Relaxed crystal structures

LiAlO2 (I-42d), relaxed in PBE0:
{"group": "I-42d", "cell": {"a": 4.402, "c": 8.317}, "sites": [["Al", "4a", 0, 0, 0], ["Li", "4b", 0, 0, 0.5], ["O", "8d", 0.2061, 0.25, 0.125]]}

LiAlO2 (Pmmn), relaxed in r2SCAN:
{"group": "Pmmn", "origin": 2, "cell": {"a": 2.794, "b": 3.841, "c": 5.961}, "sites": [["Li", "2a", 0.25, 0.25, 0.0923], ["Al", "2a", 0.25, 0.25, 0.6392], ["O", "2b", 0.25, 0.75, 0.158], ["O", "2b", 0.25, 0.75, 0.5901]]}
